Relaxed structures from a DFT study of Ni on C's site in SiC (P63mc); 4H polytype, quasi-cubic (k) C site, Ni relaxed off the site, like an interstitial beside a vacancy

They can include metastable forms, forms that only their symmetry keeps from distorting, and reference structures, such as a clean host or a free molecule. Many lattices were held, and may come from another functional.

A supercell with the defect (35 C, 1 Ni and 36 Si atoms, charge +2), relaxed in r2SCAN:
72
Lattice="9.228 0 0 4.614 7.9917 0 0 0 10.0714" pbc="T T T"
Si 4.615 2.664 0
Ni 1.09 0.629 1.431
C 3.1 0.01 1.88
C 6.173 0.017 1.87
C 1.56 2.677 1.878
C 4.617 2.664 1.888
C 7.664 2.677 1.889
C 3.101 5.336 1.872
C 6.151 5.297 1.888
C 9.23 5.328 1.886
Si 6.144 1.789 2.534
Si 4.622 4.425 2.534
Si 7.694 4.442 2.534
Si 10.761 4.454 2.53
Si 9.24 7.09 2.53
Si 3.115 1.797 2.56
Si 9.174 1.946 2.627
Si 6.273 6.97 2.626
Si 12.215 7.051 2.551
C 3.073 1.773 4.429
C 6.149 1.779 4.417
C 4.617 4.434 4.417
C 7.692 4.44 4.417
C 10.769 4.442 4.409
C 9.234 7.104 4.409
C 12.319 7.112 4.396
C 9.216 1.794 4.454
C 6.163 7.082 4.454
Si 0.009 0.004 5.036
Si 6.146 0.011 5.034
Si 3.083 5.315 5.034
Si 9.229 5.327 5.044
Si 3.09 0.001 5.054
Si 1.547 2.674 5.055
Si 4.614 2.663 5.051
Si 7.668 2.677 5.065
Si 6.153 5.301 5.065
C 4.613 2.662 6.929
C 7.68 2.669 6.934
C 10.762 2.663 6.935
C 6.152 5.315 6.935
C 9.225 5.325 6.922
C 12.296 5.325 6.909
C 7.689 7.987 6.933
C 10.76 7.985 6.91
C 13.835 7.987 6.918
Si 1.537 0.885 7.528
Si 4.614 0.889 7.548
Si 7.669 0.892 7.518
Si 3.078 3.55 7.548
Si 4.607 6.194 7.518
Si 10.76 6.211 7.543
Si 6.145 3.546 7.569
Si 9.22 3.554 7.552
Si 7.689 6.206 7.552
C 1.553 0.895 9.443
C 4.62 0.891 9.441
C 7.655 0.894 9.417
C 3.083 3.554 9.441
C 9.219 3.553 9.445
C 4.601 6.181 9.417
C 7.687 6.205 9.446
C 10.761 6.212 9.441
C 6.151 3.55 9.46
Si 13.781 7.955 9.842
Si 10.766 2.71 10.031
Si 12.292 5.322 10.048
Si 7.73 7.966 10.032
Si 10.756 7.984 10.048
Si 7.689 2.665 10.066
Si 6.153 5.325 10.066
Si 9.225 5.325 10.065

A supercell with the defect (127 C, 1 Ni and 128 Si atoms, charge +2), relaxed in r2SCAN:
256
Lattice="12.304 0 0 6.152 10.6556 0 0 0 20.1428" pbc="T T T"
Ni 1.078 0.623 1.443
C 3.093 0.009 1.878
C 6.159 0.005 1.883
C 9.253 0.022 1.871
C 1.554 2.674 1.879
C 4.622 2.669 1.887
C 7.687 2.665 1.886
C 10.735 2.693 1.889
C 3.084 5.331 1.884
C 6.151 5.324 1.886
C 9.225 5.326 1.886
C 12.303 5.331 1.888
C 7.7 7.95 1.89
C 4.645 8.002 1.871
C 10.768 7.988 1.888
C 13.851 7.997 1.884
Si 6.158 1.782 2.526
Si 9.215 1.798 2.533
Si 4.621 4.443 2.526
Si 7.69 4.44 2.525
Si 10.754 4.47 2.53
Si 13.842 4.469 2.532
Si 6.164 7.082 2.533
Si 9.248 7.078 2.53
Si 12.312 7.108 2.525
Si 15.377 7.107 2.526
Si 16.836 9.721 2.55
Si 10.791 9.752 2.533
Si 13.843 9.763 2.527
Si 3.118 1.801 2.558
Si 12.244 1.959 2.628
Si 7.818 9.624 2.628
C 3.078 1.778 4.428
C 6.155 1.779 4.415
C 9.23 1.786 4.418
C 4.618 4.441 4.415
C 7.694 4.443 4.415
C 10.769 4.448 4.419
C 13.848 4.448 4.415
C 6.161 7.101 4.418
C 9.236 7.103 4.419
C 12.313 7.11 4.414
C 15.391 7.112 4.411
C 10.776 9.769 4.415
C 13.854 9.774 4.411
C 16.939 9.78 4.399
C 12.294 1.801 4.455
C 7.706 9.747 4.455
Si 6.16 0.006 5.046
Si 9.226 0.017 5.046
Si 7.686 2.67 5.049
Si 3.085 5.332 5.046
Si 6.156 5.322 5.049
Si 12.307 5.336 5.049
Si 4.627 7.982 5.046
Si 10.774 7.99 5.05
Si 13.849 7.996 5.046
Si 0.014 0.008 5.052
Si 3.098 0.004 5.064
Si 1.552 2.681 5.064
Si 4.623 2.669 5.053
Si 10.746 2.685 5.075
Si 9.228 5.328 5.052
Si 7.698 7.964 5.075
C 0.004 0.002 6.923
C 3.081 0 6.934
C 6.156 0.001 6.925
C 9.236 0.001 6.922
C 1.541 2.668 6.934
C 4.616 2.665 6.93
C 7.691 2.666 6.929
C 10.763 2.67 6.942
C 3.079 5.331 6.925
C 6.154 5.328 6.929
C 9.229 5.328 6.931
C 12.307 5.33 6.928
C 4.619 7.997 6.922
C 7.694 7.986 6.942
C 10.77 7.992 6.928
C 13.846 7.994 6.924
Si 1.542 0.89 7.566
Si 4.62 0.889 7.566
Si 7.691 0.889 7.561
Si 10.767 0.89 7.565
Si 3.08 3.556 7.566
Si 6.152 3.552 7.566
Si 9.223 3.555 7.572
Si 12.304 3.557 7.568
Si 4.616 6.216 7.561
Si 7.69 6.21 7.572
Si 10.767 6.216 7.565
Si 13.844 6.218 7.562
Si 6.155 8.879 7.565
Si 9.233 8.877 7.568
Si 12.307 8.88 7.562
Si 15.382 8.88 7.56
C 7.69 0.886 9.449
C 4.613 6.216 9.449
C 13.841 6.215 9.449
C 12.303 8.878 9.449
C 15.379 8.879 9.447
C 1.537 0.887 9.451
C 4.614 0.887 9.452
C 10.766 0.886 9.45
C 3.075 3.551 9.452
C 6.15 3.55 9.452
C 9.225 3.551 9.456
C 12.303 3.551 9.453
C 7.688 6.212 9.456
C 10.764 6.214 9.452
C 6.151 8.879 9.45
C 9.227 8.878 9.453
Si 0 0 10.076
Si 3.077 -0.001 10.076
Si 1.538 2.664 10.076
Si 4.614 2.663 10.077
Si 7.688 2.663 10.077
Si 10.765 2.664 10.076
Si 3.075 5.328 10.075
Si 6.151 5.326 10.077
Si 9.227 5.327 10.079
Si 12.304 5.328 10.076
Si 4.613 7.991 10.074
Si 7.69 7.99 10.076
Si 10.767 7.991 10.076
Si 13.842 7.991 10.073
Si 12.304 10.654 10.075
Si 15.379 10.654 10.074
C -0.001 -0.001 11.96
C 3.075 0 11.961
C 6.151 -0.001 11.959
C 9.226 -0.001 11.958
C 1.537 2.663 11.961
C 4.613 2.663 11.961
C 7.688 2.663 11.961
C 10.765 2.663 11.96
C 3.075 5.327 11.959
C 6.15 5.326 11.961
C 9.227 5.327 11.962
C 12.303 5.327 11.96
C 4.612 7.99 11.958
C 7.689 7.991 11.96
C 10.765 7.991 11.96
C 13.841 7.991 11.957
Si 3.076 1.776 12.588
Si 6.151 1.776 12.588
Si 9.226 1.776 12.586
Si 12.303 1.776 12.586
Si 4.613 4.44 12.588
Si 7.689 4.44 12.588
Si 10.766 4.441 12.587
Si 13.842 4.44 12.587
Si 6.151 7.103 12.586
Si 9.229 7.103 12.587
Si 12.304 7.104 12.587
Si 15.378 7.103 12.585
Si 7.69 9.767 12.586
Si 10.766 9.767 12.587
Si 13.84 9.767 12.585
Si 16.917 9.767 12.584
C 3.075 1.776 14.484
C 6.152 1.776 14.483
C 9.227 1.776 14.48
C 12.303 1.777 14.482
C 4.613 4.44 14.483
C 7.69 4.44 14.483
C 10.766 4.442 14.481
C 13.841 4.44 14.483
C 6.151 7.103 14.48
C 9.229 7.103 14.481
C 12.303 7.104 14.482
C 15.377 7.103 14.478
C 7.69 9.767 14.482
C 10.765 9.768 14.483
C 13.839 9.766 14.478
C 16.915 9.767 14.479
Si 3.075 -0.001 15.096
Si 6.15 -0.001 15.098
Si 4.614 2.664 15.099
Si 7.688 2.664 15.1
Si 10.762 2.667 15.092
Si 13.84 2.664 15.096
Si 6.151 5.326 15.1
Si 9.226 5.327 15.1
Si 12.302 5.328 15.099
Si 15.378 5.327 15.098
Si 7.69 7.988 15.092
Si 10.765 7.99 15.099
Si 13.839 7.99 15.098
Si 16.912 7.987 15.089
Si 15.373 10.653 15.089
Si 18.452 10.654 15.087
C 4.612 2.663 16.991
C 7.687 2.663 16.993
C 10.76 2.668 16.985
C 13.837 2.663 16.996
C 6.149 5.326 16.993
C 9.226 5.326 16.993
C 12.301 5.327 16.992
C 15.375 5.326 16.991
C 7.69 7.985 16.985
C 10.764 7.989 16.992
C 13.837 7.989 16.991
C 16.908 7.984 16.981
C 9.224 10.652 16.997
C 12.3 10.653 16.991
C 15.368 10.651 16.981
C 18.447 10.65 16.989
Si 1.534 0.886 17.586
Si 4.615 0.889 17.611
Si 7.682 0.887 17.612
Si 10.741 0.893 17.577
Si 3.078 3.552 17.611
Si 6.149 3.55 17.618
Si 9.221 3.552 17.617
Si 12.295 3.555 17.61
Si 4.609 6.208 17.613
Si 7.687 6.209 17.617
Si 10.762 6.213 17.618
Si 13.838 6.213 17.616
Si 6.144 8.855 17.577
Si 9.226 8.87 17.61
Si 12.3 8.877 17.616
Si 15.372 8.875 17.607
C 1.551 0.895 19.514
C 4.621 0.891 19.511
C 7.684 0.887 19.514
C 10.728 0.896 19.485
C 6.15 3.55 19.518
C 9.225 3.549 19.518
C 3.082 3.556 19.512
C 12.293 3.556 19.513
C 4.61 6.21 19.514
C 7.687 6.214 19.518
C 10.761 6.213 19.518
C 13.838 6.213 19.517
C 6.14 8.842 19.485
C 9.226 8.867 19.513
C 12.3 8.877 19.517
C 15.375 8.876 19.511
Si 18.393 10.619 19.909
Si 4.617 2.666 20.138
Si 7.687 2.664 20.138
Si 10.762 2.671 20.135
Si 13.841 2.713 20.101
Si 6.151 5.325 20.138
Si 9.226 5.326 20.138
Si 12.299 5.335 20.138
Si 15.379 5.332 20.134
Si 7.694 7.984 20.135
Si 10.77 7.983 20.138
Si 13.837 7.989 20.133
Si 16.905 7.978 20.117
Si 9.27 10.63 20.101
Si 12.308 10.652 20.133
Si 15.362 10.651 20.116

A supercell with the defect (35 C, 1 Ni and 36 Si atoms, charge +2), relaxed in HSE06 with r2SCAN's correction to the forces for the k-mesh:
72
Lattice="9.2062 0 0 4.6031 7.9728 0 0 0 10.0483" pbc="T T T"
Si 4.602 2.656 0
Ni 1.098 0.634 1.423
C 3.091 0.009 1.878
C 6.161 0.018 1.867
C 1.555 2.671 1.876
C 4.606 2.658 1.884
C 7.648 2.671 1.885
C 3.096 5.326 1.868
C 6.137 5.286 1.883
C 9.209 5.316 1.882
Si 6.133 1.788 2.529
Si 4.614 4.417 2.529
Si 7.68 4.435 2.528
Si 10.74 4.448 2.525
Si 12.196 7.042 2.544
Si 9.223 7.077 2.525
Si 3.11 1.795 2.555
Si 9.155 1.943 2.622
Si 6.26 6.957 2.621
C 3.073 1.776 4.42
C 6.142 1.783 4.406
C 9.202 1.797 4.445
C 4.613 4.431 4.407
C 7.681 4.437 4.407
C 10.751 4.44 4.399
C 6.154 7.074 4.445
C 9.219 7.094 4.399
C 12.298 7.103 4.386
Si 0.013 0.009 5.027
Si 3.087 0.006 5.043
Si 6.136 0.015 5.022
Si 1.547 2.673 5.044
Si 4.607 2.661 5.04
Si 3.08 5.309 5.022
Si 9.212 5.32 5.032
Si 7.654 2.675 5.053
Si 6.142 5.294 5.054
C 4.603 2.657 6.914
C 7.663 2.664 6.919
C 10.738 2.658 6.92
C 6.139 5.304 6.92
C 9.205 5.314 6.907
C 12.268 5.313 6.894
C 7.672 7.969 6.919
C 10.736 7.967 6.895
C 13.804 7.969 6.906
Si 1.532 0.883 7.513
Si 4.602 0.886 7.531
Si 7.649 0.889 7.502
Si 3.07 3.541 7.531
Si 9.197 3.545 7.535
Si 4.595 6.178 7.502
Si 7.669 6.191 7.535
Si 10.734 6.196 7.527
Si 6.129 3.537 7.553
C 1.542 0.888 9.422
C 4.603 0.886 9.42
C 7.631 0.888 9.397
C 3.07 3.542 9.42
C 6.131 3.537 9.439
C 9.191 3.541 9.424
C 4.585 6.162 9.397
C 7.663 6.186 9.424
C 10.73 6.193 9.42
Si 13.746 7.936 9.815
Si 7.669 2.658 10.044
Si 10.737 2.702 10.009
Si 6.136 5.311 10.043
Si 9.201 5.312 10.042
Si 12.261 5.308 10.026
Si 7.709 7.946 10.01
Si 10.728 7.964 10.026

A supercell with the defect (35 C, 1 Ni and 36 Si atoms, charge +2), relaxed in PBEsol with r2SCAN's correction to the forces for the k-mesh:
72
Lattice="9.2371 0 0 4.6185 7.9995 0 0 0 10.0796" pbc="T T T"
Si 4.616 2.665 0
Ni 1.134 0.655 1.418
C 3.105 0.009 1.883
C 6.18 0.018 1.872
C 1.563 2.682 1.88
C 4.621 2.667 1.889
C 7.671 2.679 1.889
C 3.105 5.342 1.874
C 6.155 5.302 1.888
C 9.24 5.333 1.888
Si 6.152 1.793 2.536
Si 4.629 4.431 2.536
Si 7.706 4.45 2.536
Si 10.775 4.462 2.533
Si 9.254 7.1 2.533
Si 3.121 1.801 2.566
Si 9.187 1.949 2.628
Si 6.281 6.982 2.627
Si 12.236 7.065 2.552
C 3.083 1.782 4.436
C 6.162 1.789 4.42
C 4.628 4.446 4.42
C 7.707 4.453 4.421
C 10.787 4.455 4.413
C 9.25 7.118 4.413
C 12.339 7.127 4.401
C 9.232 1.802 4.46
C 6.174 7.098 4.459
Si 0.012 0.009 5.045
Si 6.157 0.016 5.038
Si 3.09 5.326 5.037
Si 9.243 5.338 5.048
Si 3.097 0.006 5.059
Si 1.552 2.682 5.06
Si 4.623 2.67 5.056
Si 7.679 2.684 5.069
Si 6.162 5.311 5.069
C 4.618 2.666 6.936
C 7.688 2.672 6.941
C 10.773 2.667 6.942
C 6.159 5.321 6.942
C 9.235 5.331 6.928
C 12.309 5.331 6.916
C 7.697 7.995 6.94
C 10.772 7.993 6.917
C 13.85 7.995 6.928
Si 1.536 0.885 7.537
Si 7.676 0.891 7.527
Si 4.61 6.199 7.527
Si 4.617 0.888 7.554
Si 6.149 3.548 7.577
Si 3.08 3.553 7.554
Si 9.227 3.556 7.558
Si 7.695 6.211 7.558
Si 10.769 6.216 7.551
C 1.549 0.892 9.45
C 4.618 0.889 9.449
C 7.656 0.891 9.428
C 3.081 3.553 9.448
C 4.6 6.182 9.429
C 10.765 6.213 9.449
C 6.15 3.549 9.468
C 9.22 3.553 9.453
C 7.688 6.205 9.453
Si 13.793 7.963 9.855
Si 10.772 2.713 10.038
Si 7.735 7.971 10.04
Si 7.694 2.666 10.075
Si 6.156 5.329 10.075
Si 9.231 5.329 10.074
Si 12.3 5.325 10.058
Si 10.762 7.99 10.057
